Relaxed crystal structures

Fe15Pd44B (P4/m), relaxed in r2SCAN:
{"group": "P4/m", "cell": {"a": 8.687, "c": 11.36}, "sites": [["B", "1a", 0, 0, 0], ["Pd", "4j", 0.211, 0.4087, 0], ["Fe", "4j", 0.3118, 0.105, 0], ["Fe", "1c", 0.5, 0.5, 0], ["Pd", "2g", 0, 0, 0.3249], ["Pd", "8l", 0.1933, 0.3939, 0.332], ["Fe", "8l", 0.2975, 0.0992, 0.3315], ["Fe", "2h", 0.5, 0.5, 0.3369], ["Pd", "8l", 0.0963, 0.1934, 0.1456], ["Pd", "4i", 0, 0.5, 0.1641], ["Pd", "8l", 0.3983, 0.2997, 0.1725], ["Pd", "4k", 0.0993, 0.1961, 0.5], ["Pd", "2f", 0, 0.5, 0.5], ["Pd", "4k", 0.4006, 0.2985, 0.5]]}

Fe15Pd44Be (P4/m), relaxed in r2SCAN:
{"group": "P4/m", "cell": {"a": 8.657, "c": 11.451}, "sites": [["Be", "1a", 0, 0, 0], ["Pd", "4j", 0.2069, 0.4062, 0], ["Fe", "4j", 0.3065, 0.1028, 0], ["Fe", "1c", 0.5, 0.5, 0], ["Pd", "2g", 0, 0, 0.3271], ["Pd", "8l", 0.1957, 0.3964, 0.3327], ["Fe", "8l", 0.2983, 0.0995, 0.3321], ["Fe", "2h", 0.5, 0.5, 0.3355], ["Pd", "8l", 0.0975, 0.1961, 0.1526], ["Pd", "4i", 0, 0.5, 0.1651], ["Pd", "8l", 0.3986, 0.2997, 0.1704], ["Pd", "4k", 0.0991, 0.1975, 0.5], ["Pd", "2f", 0, 0.5, 0.5], ["Pd", "4k", 0.4001, 0.2991, 0.5]]}

Fe15Pd44P (P4/m), relaxed in r2SCAN:
{"group": "P4/m", "cell": {"a": 8.697, "c": 11.397}, "sites": [["P", "1a", 0, 0, 0], ["Pd", "4j", 0.2088, 0.4053, 0], ["Fe", "4j", 0.3159, 0.1054, 0], ["Fe", "1c", 0.5, 0.5, 0], ["Pd", "2g", 0, 0, 0.3275], ["Pd", "8l", 0.195, 0.3942, 0.3323], ["Fe", "8l", 0.2988, 0.0995, 0.3331], ["Fe", "2h", 0.5, 0.5, 0.3366], ["Pd", "8l", 0.0984, 0.196, 0.1522], ["Pd", "4i", 0, 0.5, 0.1651], ["Pd", "8l", 0.3998, 0.2996, 0.1714], ["Pd", "4k", 0.0998, 0.1969, 0.5], ["Pd", "2f", 0, 0.5, 0.5], ["Pd", "4k", 0.4013, 0.2987, 0.5]]}

Fe14Pd44BeSi (Pm), relaxed in r2SCAN:
{"group": "Pm", "cell": {"a": 8.671, "b": 11.387, "c": 8.688, "beta": 90.05}, "sites": [["Be", "1a", -0.0093, 0, -0.0031], ["Si", "1a", 0.3128, 0, 0.1085], ["Pd", "1a", 0.2112, 0, 0.4145], ["Pd", "1a", 0.5934, 0, 0.208], ["Pd", "1a", 0.7916, 0, 0.5953], ["Pd", "1a", 0.4125, 0, 0.7817], ["Fe", "1a", 0.8909, 0, 0.3087], ["Fe", "1a", 0.695, 0, 0.894], ["Fe", "1a", 0.1009, 0, 0.6892], ["Fe", "1a", 0.5027, 0, 0.5009], ["Pd", "2c", 0.0987, 0.1426, 0.195], ["Pd", "2c", 0.8033, 0.153, 0.0967], ["Pd", "2c", 0.9037, 0.1538, 0.8034], ["Pd", "2c", 0.197, 0.1414, 0.9051], ["Pd", "2c", -0.0007, 0.1648, 0.4984], ["Pd", "2c", 0.4974, 0.1606, -0.0005], ["Pd", "2c", 0.3973, 0.1698, 0.2988], ["Pd", "2c", 0.6991, 0.1715, 0.3989], ["Pd", "2c", 0.6026, 0.1741, 0.7004], ["Pd", "2c", 0.2992, 0.1743, 0.6024], ["Pd", "2c", 0.0046, 0.3244, 0.0014], ["Pd", "2c", 0.1942, 0.3321, 0.3937], ["Pd", "2c", 0.603, 0.3319, 0.194], ["Pd", "2c", 0.8059, 0.334, 0.6028], ["Pd", "2c", 0.3952, 0.3322, 0.808], ["Fe", "2c", 0.298, 0.333, 0.0995], ["Fe", "2c", 0.9014, 0.3307, 0.2967], ["Fe", "2c", 0.7021, 0.3316, 0.9013], ["Fe", "2c", 0.0999, 0.3311, 0.703], ["Fe", "2c", 0.4992, 0.3363, 0.4993], ["Pd", "1b", 0.099, 0.5, 0.1966], ["Pd", "1b", 0.8039, 0.5, 0.0989], ["Pd", "1b", 0.9014, 0.5, 0.8042], ["Pd", "1b", 0.197, 0.5, 0.9008], ["Pd", "1b", 0.001, 0.5, 0.4995], ["Pd", "1b", 0.5007, 0.5, 0.0003], ["Pd", "1b", 0.4, 0.5, 0.299], ["Pd", "1b", 0.701, 0.5, 0.3989], ["Pd", "1b", 0.5995, 0.5, 0.7012], ["Pd", "1b", 0.299, 0.5, 0.6]]}

Fe14Pd44BeB (Pm), relaxed in r2SCAN:
{"group": "Pm", "cell": {"a": 8.681, "b": 11.378, "c": 8.686, "beta": 89.97}, "sites": [["Be", "1a", -0.0284, 0, -0.0102], ["B", "1a", 0.1999, 0, 0.0665], ["Pd", "1a", 0.2155, 0, 0.4161], ["Pd", "1a", 0.5963, 0, 0.2073], ["Pd", "1a", 0.7917, 0, 0.5967], ["Pd", "1a", 0.4159, 0, 0.7825], ["Fe", "1a", 0.8856, 0, 0.3088], ["Fe", "1a", 0.6908, 0, 0.896], ["Fe", "1a", 0.1009, 0, 0.6856], ["Fe", "1a", 0.5028, 0, 0.4986], ["Pd", "2c", 0.1039, 0.1385, 0.195], ["Pd", "2c", 0.8051, 0.155, 0.0979], ["Pd", "2c", 0.9041, 0.1548, 0.8028], ["Pd", "2c", 0.2006, 0.1388, 0.9066], ["Pd", "2c", -0.0008, 0.1641, 0.4969], ["Pd", "2c", 0.5027, 0.1635, -0.0002], ["Pd", "2c", 0.4014, 0.1709, 0.3013], ["Pd", "2c", 0.7005, 0.172, 0.3992], ["Pd", "2c", 0.6022, 0.1749, 0.6992], ["Pd", "2c", 0.2976, 0.1746, 0.6038], ["Pd", "2c", 0.0072, 0.324, 0.0016], ["Pd", "2c", 0.1931, 0.3311, 0.3918], ["Pd", "2c", 0.6038, 0.3331, 0.1952], ["Pd", "2c", 0.8066, 0.3343, 0.6028], ["Pd", "2c", 0.3935, 0.3322, 0.8082], ["Fe", "2c", 0.2994, 0.3307, 0.0998], ["Fe", "2c", 0.9011, 0.3322, 0.2971], ["Fe", "2c", 0.7, 0.3306, 0.902], ["Fe", "2c", 0.0992, 0.3323, 0.7017], ["Fe", "2c", 0.498, 0.3352, 0.4975], ["Pd", "1b", 0.0997, 0.5, 0.1962], ["Pd", "1b", 0.8048, 0.5, 0.0985], ["Pd", "1b", 0.9012, 0.5, 0.8045], ["Pd", "1b", 0.1969, 0.5, 0.9003], ["Pd", "1b", 0.0015, 0.5, 0.4992], ["Pd", "1b", 0.5004, 0.5, 0.0003], ["Pd", "1b", 0.3992, 0.5, 0.2988], ["Pd", "1b", 0.7007, 0.5, 0.3997], ["Pd", "1b", 0.5993, 0.5, 0.7014], ["Pd", "1b", 0.2991, 0.5, 0.5992]]}

Fe15Pd44C (P4/m), relaxed in r2SCAN:
{"group": "P4/m", "cell": {"a": 8.686, "c": 11.361}, "sites": [["C", "1a", 0, 0, 0], ["Pd", "4j", 0.21, 0.4072, 0], ["Fe", "4j", 0.3127, 0.105, 0], ["Fe", "1c", 0.5, 0.5, 0], ["Pd", "2g", 0, 0, 0.3257], ["Pd", "8l", 0.1937, 0.3934, 0.3317], ["Fe", "8l", 0.2977, 0.0992, 0.3317], ["Fe", "2h", 0.5, 0.5, 0.3365], ["Pd", "8l", 0.0965, 0.1936, 0.1475], ["Pd", "4i", 0, 0.5, 0.1643], ["Pd", "8l", 0.3987, 0.2996, 0.172], ["Pd", "4k", 0.0995, 0.1963, 0.5], ["Pd", "2f", 0, 0.5, 0.5], ["Pd", "4k", 0.4013, 0.2984, 0.5]]}
